Relaxed structures: Fm-3m PbS(100) on I4/mmm Ca4P2O(001)

5 cells of PbS(100) on 4 of Ca4P2O(001), with [031] along [010]; the film is strained by −4.6% and −4.6% in the plane and +1.3% along its normal. The learned potential PET-MAD placed the film on the substrate, for up to three pairs of terminations. DFT then relaxed up to 6 Å on each side of the interface, with the rest of the substrate held and the rest of the film rigid, and the same atoms of each slab alone.

The interface (48 Ca, 12 O, 24 P, 40 Pb and 40 S atoms), relaxed in r2SCAN+rVV10:
164
Lattice="8.9659 0 0 0 8.9659 0 0 0 57.6" pbc="T T F"
Ca 0.003 0.005 6.827
Ca 4.485 0.005 6.827
Ca 0.003 4.488 6.827
Ca 4.485 4.488 6.827
P 2.236 2.239 7.276
P 6.719 2.239 7.276
P 2.236 6.722 7.276
P 6.719 6.722 7.276
Ca 4.48 2.241 9.34
Ca 8.963 2.241 9.34
O -0.001 4.481 9.297
Ca 2.239 4.482 9.338
O 4.482 4.481 9.297
Ca 6.722 4.482 9.338
Ca 4.48 6.724 9.34
Ca 8.963 6.724 9.34
O -0.001 8.964 9.297
Ca 2.239 8.965 9.338
O 4.482 8.964 9.297
Ca 6.722 8.965 9.338
P 2.241 2.241 11.397
P 6.724 2.241 11.397
P 2.241 6.724 11.397
P 6.724 6.724 11.397
Ca 0 0 11.956
Ca 4.483 0 11.956
Ca 0 4.483 11.956
Ca 4.483 4.483 11.956
Ca 2.241 2.241 14.26
Ca 6.724 2.241 14.26
Ca 2.241 6.724 14.26
Ca 6.724 6.724 14.26
P 0 0 14.819
P 4.483 0 14.819
P 0 4.483 14.819
P 4.483 4.483 14.819
Ca 2.241 0 16.86
Ca 6.724 0 16.86
Ca 0 2.241 16.86
O 2.241 2.241 16.86
Ca 4.483 2.241 16.86
O 6.724 2.241 16.86
Ca 2.241 4.483 16.86
Ca 6.724 4.483 16.86
Ca 0 6.724 16.86
O 2.241 6.724 16.86
Ca 4.483 6.724 16.86
O 6.724 6.724 16.86
P 0 0 18.901
P 4.483 0 18.901
P 0 4.483 18.901
P 4.483 4.483 18.901
Ca 2.241 2.241 19.46
Ca 6.724 2.241 19.46
Ca 2.241 6.724 19.46
Ca 6.724 6.724 19.46
Ca 0 0 21.764
Ca 4.483 0 21.764
Ca 0 4.483 21.764
Ca 4.483 4.483 21.764
P 2.241 2.241 22.323
P 6.724 2.241 22.323
P 2.241 6.724 22.323
P 6.724 6.724 22.323
O 4.468 0.007 24.312
Ca 4.512 2.242 24.343
Ca 2.241 4.447 24.316
O 0.011 4.473 24.279
O 4.491 4.493 24.311
Ca 0.02 6.697 24.323
Ca 4.447 6.74 24.311
Ca 2.236 0.027 24.391
Ca 6.745 4.507 24.359
Ca 6.703 8.959 24.37
Ca 8.948 2.24 24.452
O 8.953 8.941 24.481
P 2.347 2.248 26.403
P 6.726 2.332 26.389
P 2.223 6.639 26.384
P 6.589 6.771 26.379
Ca 4.492 4.547 26.8
Ca 8.87 8.661 26.967
Ca 4.418 8.95 27.05
Ca 0.207 4.54 27.145
Pb 7.064 3.273 29.123
Pb 3.324 2.173 29.242
Pb 5.91 7.08 29.347
Pb 2.189 5.897 29.511
S 8.489 6.488 29.463
S 4.71 4.579 29.577
S 3.045 8.415 29.66
S 6.37 0.858 29.756
S 0.912 3.1 29.762
Pb 0.234 0.316 30.054
Pb 6.393 1.107 32.644
S 3.761 2.026 32.62
S 7.367 3.764 32.644
S 2.043 5.633 32.586
Pb 8.288 6.382 32.585
S 5.641 7.343 32.626
Pb 3.024 8.297 32.635
S 0.224 0.207 32.653
Pb 1.103 3 32.679
Pb 4.721 4.666 32.678
Pb 0.216 0.202 35.646
S 6.492 1.098 35.646
Pb 3.802 1.995 35.646
S 1.112 2.891 35.646
Pb 7.388 3.788 35.646
S 4.699 4.685 35.646
Pb 2.009 5.581 35.646
S 8.285 6.478 35.646
Pb 5.595 7.374 35.646
S 2.906 8.271 35.646
S 0.216 0.202 38.657
Pb 6.492 1.098 38.657
S 3.802 1.995 38.657
Pb 1.112 2.891 38.657
S 7.388 3.788 38.657
Pb 4.699 4.685 38.657
S 2.009 5.581 38.657
Pb 8.285 6.478 38.657
S 5.595 7.374 38.657
Pb 2.906 8.271 38.657
Pb 0.216 0.202 41.668
S 6.492 1.098 41.668
Pb 3.802 1.995 41.668
S 1.112 2.891 41.668
Pb 7.388 3.788 41.668
S 4.699 4.685 41.668
Pb 2.009 5.581 41.668
S 8.285 6.478 41.668
Pb 5.595 7.374 41.668
S 2.906 8.271 41.668
S 0.216 0.202 44.678
Pb 6.492 1.098 44.678
S 3.802 1.995 44.678
Pb 1.112 2.891 44.678
S 7.388 3.788 44.678
Pb 4.699 4.685 44.678
S 2.009 5.581 44.678
Pb 8.285 6.478 44.678
S 5.595 7.374 44.678
Pb 2.906 8.271 44.678
Pb 0.219 0.198 47.784
Pb 3.805 1.991 47.784
Pb 7.392 3.785 47.784
Pb 2.012 5.578 47.784
Pb 5.598 7.371 47.784
S 6.496 1.095 47.906
S 1.116 2.888 47.906
S 4.703 4.682 47.906
S 8.289 6.475 47.906
S 2.909 8.268 47.906
S 0.22 0.199 50.585
S 3.807 1.992 50.585
S 7.393 3.785 50.585
S 2.014 5.578 50.585
S 5.6 7.371 50.585
Pb 6.496 1.09 50.754
Pb 1.117 2.884 50.754
Pb 4.703 4.677 50.754
Pb 8.289 6.47 50.754
Pb 2.91 8.263 50.754

The strained slab of Fm-3m PbS(100) alone (40 Pb and 40 S atoms), relaxed in r2SCAN+rVV10:
80
Lattice="8.9659 0 0 0 8.9659 0 0 0 34.56" pbc="T T F"
Pb 0.206 0.173 6.689
Pb 3.792 1.966 6.689
Pb 7.379 3.759 6.689
Pb 1.999 5.552 6.689
Pb 5.586 7.345 6.689
S 6.483 1.074 6.86
S 1.103 2.867 6.86
S 4.689 4.66 6.86
S 8.276 6.454 6.86
S 2.896 8.247 6.86
S 0.206 0.181 9.539
S 3.792 1.975 9.539
S 7.378 3.768 9.539
S 1.999 5.561 9.539
S 5.585 7.354 9.539
Pb 6.481 1.078 9.66
Pb 1.101 2.871 9.66
Pb 4.688 4.664 9.66
Pb 8.274 6.457 9.66
Pb 2.895 8.251 9.66
Pb 0.202 0.183 12.764
S 6.478 1.08 12.764
Pb 3.788 1.976 12.764
S 1.098 2.873 12.764
Pb 7.374 3.77 12.764
S 4.685 4.666 12.764
Pb 1.995 5.563 12.764
S 8.271 6.459 12.764
Pb 5.581 7.356 12.764
S 2.892 8.253 12.764
S 0.202 0.183 15.775
Pb 6.478 1.08 15.775
S 3.788 1.976 15.775
Pb 1.098 2.873 15.775
S 7.374 3.77 15.775
Pb 4.685 4.666 15.775
S 1.995 5.563 15.775
Pb 8.271 6.459 15.775
S 5.581 7.356 15.775
Pb 2.892 8.253 15.775
Pb 0.202 0.183 18.785
S 6.478 1.08 18.785
Pb 3.788 1.976 18.785
S 1.098 2.873 18.785
Pb 7.374 3.77 18.785
S 4.685 4.666 18.785
Pb 1.995 5.563 18.785
S 8.271 6.459 18.785
Pb 5.581 7.356 18.785
S 2.892 8.253 18.785
S 0.202 0.183 21.796
Pb 6.478 1.08 21.796
S 3.788 1.976 21.796
Pb 1.098 2.873 21.796
S 7.374 3.77 21.796
Pb 4.685 4.666 21.796
S 1.995 5.563 21.796
Pb 8.271 6.459 21.796
S 5.581 7.356 21.796
Pb 2.892 8.253 21.796
Pb 0.205 0.18 24.901
Pb 3.791 1.973 24.901
Pb 7.377 3.766 24.901
Pb 1.998 5.559 24.901
Pb 5.584 7.353 24.901
S 6.482 1.077 25.023
S 1.102 2.87 25.023
S 4.689 4.663 25.023
S 8.275 6.456 25.023
S 2.895 8.249 25.023
S 0.206 0.18 27.703
S 3.793 1.974 27.703
S 7.379 3.767 27.703
S 1.999 5.56 27.703
S 5.586 7.353 27.703
Pb 6.482 1.072 27.871
Pb 1.102 2.865 27.871
Pb 4.689 4.658 27.871
Pb 8.275 6.451 27.871
Pb 2.896 8.245 27.871
